Relaxed surfaces of CeSm2Ru2 (C2/c)

Miller indices refer to the conventional cell with roughly a = 10.2 Å, b = 6.0 Å, c = 7.9 Å, beta = 101.1°. A slab's termination, or an adsorbate's site, needn't be the most stable one. Unless it was free, the lattice is the bulk crystal's, which may come from another functional.

A (221) slab (10 Ce, 20 Ru and 20 Sm atoms), relaxed in r2SCAN:
50
Lattice="5.8777 0 0 0.6911 16.7926 0 0 0 26.0534" pbc="T T F"
Ce 5.337 5.413 7.826
Ce 4.073 9.35 7.815
Sm 3.475 14.543 7.932
Sm 2.748 2.58 7.979
Ru 3.464 11.496 8.373
Ru 5.748 3.32 8.483
Ru 0.343 7.311 8.637
Ru 3.186 7.483 8.617
Sm 5.871 0.131 8.783
Sm 6.366 12.591 8.839
Sm 1.684 5.3 10.243
Sm 1.74 9.606 10.214
Ru 1.978 14.655 10.43
Ru 5.072 14.949 10.413
Ru 1.534 2.071 10.482
Ce 2.94 0.088 10.554
Ce 3.447 12.624 10.801
Ru 4.873 10.766 10.908
Sm 4.499 3.322 11.123
Sm 4.724 7.488 11.099
Sm 5.835 0.082 12.45
Sm 6.36 12.732 12.539
Ru 6.032 5.251 13.024
Ru 3.179 5.537 13.029
Ce 1.778 7.527 12.99
Ru 0.419 9.503 13.001
Ru 2.913 1.285 13.053
Ce 1.555 3.26 13.064
Sm 3.542 14.849 13.515
Sm 3.376 10.706 13.604
Sm 4.711 7.466 14.93
Sm 4.487 3.3 14.954
Ru 4.337 0.021 15.146
Ce 6.455 14.957 15.252
Ce 6.27 10.699 15.499
Ru 1.798 8.717 15.571
Ru 4.829 12.631 15.64
Ru 2.046 12.925 15.624
Sm 1.592 1.182 15.839
Sm 1.649 5.488 15.81
Sm 3.536 14.989 17.215
Sm 3.34 10.657 17.27
Ru 0.146 3.305 17.436
Ru 2.989 3.477 17.417
Ru 3.463 7.468 17.57
Ru 6.438 16.085 17.68
Sm 0.585 8.208 18.075
Sm 0.549 13.037 18.122
Ce 5.137 1.438 18.238
Ce 3.874 5.375 18.227

A (100) slab (6 Ce, 12 Ru and 12 Sm atoms), relaxed in r2SCAN with the first 14 atoms held:
30
Lattice="5.976 0 0 0 7.8543 0 0 0 30.5344" pbc="T T F"
Sm 0.749 0.365 12.551
Sm 5.227 4.292 12.551
Ru 3.787 1.381 12.775
Ru 2.189 5.308 12.775
Ce 2.23 3.256 14.077
Ce 3.745 7.183 14.077
Ru 2.189 1.205 15.38
Ru 3.787 5.132 15.38
Sm 5.227 2.221 15.603
Sm 0.749 6.148 15.603
Sm 2.239 3.414 17.536
Sm 3.737 7.341 17.536
Ru 0.799 0.502 17.76
Ru 5.177 4.43 17.76
Ru 1.346 2.004 7.889
Ce 5.392 3.02 8.646
Ce 0.789 7.787 8.937
Ru 0.742 6.141 10.4
Ru 4.984 2.02 10.589
Sm 2.234 3.17 10.552
Sm 3.73 6.946 10.649
Ce 0.719 6.337 19.012
Ce 5.222 2.36 19.086
Ru 0.727 4.222 20.286
Ru 5.236 0.376 20.517
Sm 3.766 5.238 20.678
Sm 2.289 1.199 20.761
Ru 2.257 3.572 22.145
Sm 5.365 2.447 22.516
Sm 0.707 6.04 22.515

A (11-2) slab (8 Ce, 16 Ru and 16 Sm atoms), relaxed in r2SCAN:
40
Lattice="5.8777 0 0 -1.3716 12.3282 0 0 0 28.3254" pbc="T T F"
Sm 2.686 1.592 7.819
Ce 2.486 6.799 8.169
Sm 4.312 10.61 8.285
Ru 1.556 4.78 8.451
Ru 1.469 0.132 9.568
Ru 4.259 0.094 9.689
Ru 3.349 7.762 9.929
Sm -0.035 2.575 10.034
Ce 3.029 4.478 10.477
Sm 1.382 9.925 10.652
Sm 0.029 6.351 10.761
Ce 4.335 11.711 11.49
Sm 2.766 1.255 11.939
Ru 4.474 9.028 11.888
Ru 4.411 4.217 12.297
Ru 1.286 4.092 12.673
Sm 2.907 6.793 13.161
Ru -0.119 11.244 13.357
Ce 0.005 8.464 13.731
Sm -0.177 1.697 14.079
Sm 2.819 10.324 14.247
Ce 2.637 3.558 14.594
Ru 2.761 0.777 14.968
Sm -0.265 5.228 15.164
Ru 1.355 7.929 15.652
Ru 4.108 7.804 16.029
Ru 4.045 2.994 16.437
Sm -0.124 10.767 16.387
Ce 4.184 0.31 16.835
Sm 2.613 5.671 17.565
Sm 1.259 2.097 17.673
Ce -0.387 7.544 17.848
Sm 2.677 9.447 18.292
Ru 5.17 4.26 18.397
Ru 4.26 11.927 18.636
Ru 1.172 11.889 18.757
Ru 1.085 7.241 19.874
Sm 4.207 1.411 20.041
Ce 0.156 5.223 20.157
Sm -0.045 10.43 20.507

A (110) slab (6 Ce, 12 Ru and 12 Sm atoms), relaxed in r2SCAN:
30
Lattice="5.8777 0 0 -1.1734 7.7661 0 0 0 30.9249" pbc="T T F"
Ce 4.701 5.684 7.959
Ru 3.364 7.393 8.22
Sm 2.866 2.476 8.723
Ru -0.306 3.939 9.008
Sm 1.636 6.203 10.182
Sm 5.711 0.734 10.512
Ru 1.44 3.21 10.978
Sm 4.494 4.663 11.591
Ce 2.672 1.579 12.223
Ru 0.136 7.131 12.806
Ru 3.042 7.387 12.856
Ce 1.666 5.115 13.428
Sm -0.145 2.001 14.016
Ru 2.977 3.506 14.422
Sm 4.536 6.025 15.259
Sm 2.81 0.364 15.666
Ru 4.369 2.883 16.503
Sm 1.613 4.388 16.909
Ce 5.68 1.274 17.497
Ru 3.13 6.769 18.069
Ru 0.159 7.024 18.119
Ce 4.674 4.81 18.702
Sm 2.852 1.726 19.334
Ru 0.028 3.179 19.947
Sm 1.635 5.655 20.413
Sm 5.71 0.186 20.743
Ru 1.774 2.45 21.917
Sm 4.479 3.913 22.202
Ru 2.808 6.762 22.705
Ce 2.645 0.705 22.966

A (20-1) slab (6 Ce, 12 Ru and 12 Sm atoms), relaxed in r2SCAN:
30
Lattice="5.976 0 0 -2.988 8.5741 0 0 0 27.8749" pbc="T T F"
Ce 3.07 7.048 7.78
Sm 3.51 1.554 7.86
Ru 3.562 4.824 8.177
Ru 0.63 0.547 8.35
Sm 0.751 3.787 8.554
Sm -0.527 7.003 10.068
Ru 2.343 1.46 10.493
Ru 2.187 5.836 10.551
Ce 3.604 3.932 10.65
Sm 5.249 0.478 10.841
Sm 0.726 3.801 12.315
Ce 2.224 0.624 12.813
Ru 3.866 2.817 12.769
Ru 0.837 6.827 12.849
Sm 3.769 5.962 13.262
Sm 5.195 0.589 14.613
Ru -0.837 8.298 15.026
Ru -0.878 3.733 15.106
Ce 0.764 5.927 15.062
Sm 2.262 2.75 15.56
Sm 3.715 6.072 17.033
Ce -0.616 2.619 17.225
Ru 0.801 0.715 17.324
Ru 0.645 5.091 17.382
Sm 0.527 8.122 17.807
Sm 2.237 2.763 19.321
Ru 2.358 6.003 19.525
Ru -0.574 1.727 19.698
Sm -0.522 4.997 20.015
Ce 2.906 8.077 20.095

A (021) slab (8 Ce, 16 Ru and 16 Sm atoms), relaxed in r2SCAN with the first 20 atoms held:
40
Lattice="9.0798 0 0 -4.1239 9.245 0 0 0 25.3327" pbc="T T F"
Ru 6.945 3.169 10.577
Ru 3.402 0.842 10.675
Sm 2.259 5.827 11.002
Sm -3.31 8.139 10.999
Ce 4.277 3.027 11.283
Ce -1.287 5.341 11.263
Sm 6.299 0.229 11.547
Sm 0.73 2.541 11.543
Ru -0.413 7.526 11.87
Ru 5.124 5.199 11.968
Ru 3.9 7.353 13.365
Ru 0.357 5.026 13.462
Sm 3.338 0.766 13.79
Sm 6.848 3.078 13.786
Ce 8.871 0.28 14.05
Ce 1.231 7.211 14.07
Sm 3.254 4.413 14.334
Sm -2.315 6.725 14.33
Ru 0.666 2.464 14.658
Ru 6.203 0.138 14.755
Ce 3.38 7.761 7.852
Ru 2.304 5.883 8.133
Ru -3.406 7.981 8.218
Sm -0.376 3.913 8.301
Ce 1.528 1.292 8.354
Sm 5.427 1.747 8.416
Sm 5.187 5.188 8.842
Sm -0.21 7.674 8.945
Ru 2.52 3.255 9.088
Ru 8.345 1.039 9.286
Ru 4.802 2.268 16.047
Ru 1.548 0.052 16.245
Sm 0.154 4.877 16.388
Sm 3.837 7.363 16.491
Sm 7.721 1.56 16.917
Ce 2.539 2.015 16.979
Sm 0.32 8.639 17.032
Ru 3.35 4.571 17.115
Ru -2.36 6.669 17.199
Ce 5.644 4.791 17.481

A (11-1) slab (6 Ce, 12 Ru and 12 Sm atoms), relaxed in r2SCAN:
30
Lattice="5.8777 0 0 1.6663 8.9256 0 0 0 27.8602" pbc="T T F"
Ce 6.132 1.51 7.908
Sm 1.43 6.535 8.026
Ru 5.932 3.619 8.512
Sm 3.015 2.922 8.929
Ru 1.496 0.061 9.148
Ru 5.943 8.684 9.556
Sm 4.464 6.129 10.003
Ru 1.571 4.966 10.536
Sm 5.848 2.298 11.191
Ce 1.457 7.689 11.2
Sm 2.771 0.256 12.172
Ce 2.933 3.892 12.306
Ru 2.974 6.561 12.768
Sm 5.823 5.342 13.379
Ru 4.338 2.681 13.831
Ru 1.342 2.454 14.029
Sm 7.4 8.719 14.481
Ru 4.372 7.5 15.092
Ce 2.746 1.243 15.554
Sm 2.909 4.879 15.689
Sm 5.709 2.837 16.669
Ce 5.889 6.372 16.66
Ru 4.109 0.17 17.324
Sm 2.882 7.932 17.857
Ru 1.403 5.377 18.305
Ru 4.183 5.074 18.712
Sm 2.665 2.213 18.931
Ru 5.625 1.517 19.348
Sm 5.915 7.526 19.834
Ce 5.425 3.625 19.952

A (111) slab (6 Ce, 12 Ru and 12 Sm atoms), relaxed in r2SCAN:
30
Lattice="5.8777 0 0 1.8645 9.6915 0 0 0 27.3332" pbc="T T F"
Sm 2.733 2.026 8.115
Sm 1.787 9.166 8.416
Ce 5.379 4.796 8.479
Ru 5.741 2.624 8.63
Ru 6.315 6.505 9.836
Ru 3.241 6.57 9.863
Ce 4.576 8.42 9.874
Ru 1.539 0.951 10.387
Sm 1.719 4.082 10.909
Sm 4.538 1.915 11.244
Sm 1.789 8.224 11.933
Sm 4.727 5.901 12.357
Ru 4.846 9.253 12.771
Ce 1.612 1.414 13.157
Ru 6.044 3.349 13.612
Ru 3.166 3.632 13.721
Ce 1.721 5.568 14.176
Ru 6.229 7.42 14.562
Sm 4.483 1.081 14.976
Sm 3.408 8.449 15.4
Sm 4.673 5.066 16.089
Sm 1.614 2.899 16.425
Ru 1.794 6.031 16.946
Ru 0.092 0.411 17.47
Ru 2.895 0.476 17.497
Ce 6.499 8.253 17.459
Ru 3.469 4.358 18.703
Ce 3.832 2.185 18.854
Sm 3.41 7.507 18.918
Sm 6.478 4.955 19.219

A (201) slab (18 Ce, 36 Ru and 36 Sm atoms), relaxed in r2SCAN with the first 39 atoms held:
90
Lattice="10.4896 0 0 -5.1068 17.1852 0 0 0 27.3755" pbc="T T F"
Ru 7.342 3.016 11.684
Ru 5.639 8.744 11.684
Ru 3.937 14.472 11.684
Ce 5.027 2.284 11.798
Ce 3.325 8.012 11.798
Ce 1.622 13.741 11.798
Ru 2.688 1.633 11.912
Ru 0.986 7.361 11.912
Ru -0.716 13.09 11.912
Sm 2.591 4.668 12.61
Sm 0.889 10.397 12.61
Sm -0.814 16.125 12.61
Sm -1.028 5.147 12.933
Sm -2.73 10.876 12.933
Sm -4.433 16.604 12.933
Ru 0.577 2.455 13.631
Ru -1.125 8.183 13.631
Ru -2.828 13.911 13.631
Ce 8.728 1.803 13.745
Ce 7.026 7.532 13.745
Ce 5.323 13.26 13.745
Ru 6.413 1.072 13.859
Ru 4.711 6.8 13.859
Ru 3.008 12.528 13.859
Sm 6.287 4.204 14.557
Sm 4.585 9.932 14.557
Sm 2.882 15.661 14.557
Sm 3.517 1.826 14.88
Sm 1.814 7.555 14.88
Sm 0.112 13.283 14.88
Ru 3.391 4.959 15.578
Ru 1.688 10.687 15.578
Ru -0.014 16.415 15.578
Ce 1.076 4.227 15.692
Ce -0.626 9.955 15.692
Ce -2.329 15.684 15.692
Ru 9.227 3.576 15.806
Ru 7.525 9.304 15.806
Ru 5.822 15.033 15.806
Ce 5.225 11.861 7.551
Ru 3.191 11.495 8.231
Ru -3.445 12.9 8.231
Sm 5.706 0.568 8.266
Ce 7.068 4.763 8.318
Ru 5.021 5.416 8.389
Sm -0.589 14.115 8.493
Sm 3.216 14.484 8.833
Ce -3.57 16.707 8.794
Sm 5.177 8.395 8.902
Sm 1.507 9.024 9.122
Sm 3.113 3.17 9.29
Ce 0.531 5.637 9.476
Ce -1.354 11 9.471
Ru 3.508 0.066 9.708
Ru 2.717 6.145 9.745
Ru 0.845 11.775 9.719
Ru 6.966 10.611 10.007
Ru 0.777 15.756 9.986
Ru 8.608 4.835 10.071
Ru 5.167 16.282 10.052
Sm -0.113 2.242 10.718
Sm -1.889 7.911 10.761
Sm -3.526 13.806 10.774
Sm 4.119 11.386 10.932
Sm 5.76 5.625 11.183
Sm 2.595 17.178 11.201
Sm -3.401 12.164 16.086
Sm 0.217 0.732 16.453
Sm -1.355 6.664 16.551
Sm 6.95 1.568 16.706
Sm 3.699 12.745 16.742
Sm 5.391 6.845 16.856
Ru 5.346 9.948 17.369
Ru 3.762 15.73 17.372
Ru 4.413 3.547 17.498
Ru 7.286 4.757 17.729
Ru 1.171 8.702 17.686
Ru -1.514 12.668 17.741
Ru -0.426 14.948 17.908
Ce 3.333 9.415 18.136
Sm 3.813 0.613 18.176
Ce 1.731 15.576 18.223
Sm 2.131 6.038 18.273
Sm 0.656 11.714 18.471
Sm -0.967 3.559 18.559
Sm -3.626 14.548 18.576
Sm -2.596 10.165 18.731
Ce 5.592 3.749 19.299
Ru -0.719 7.782 19.268
Ce 8.023 6.702 19.711
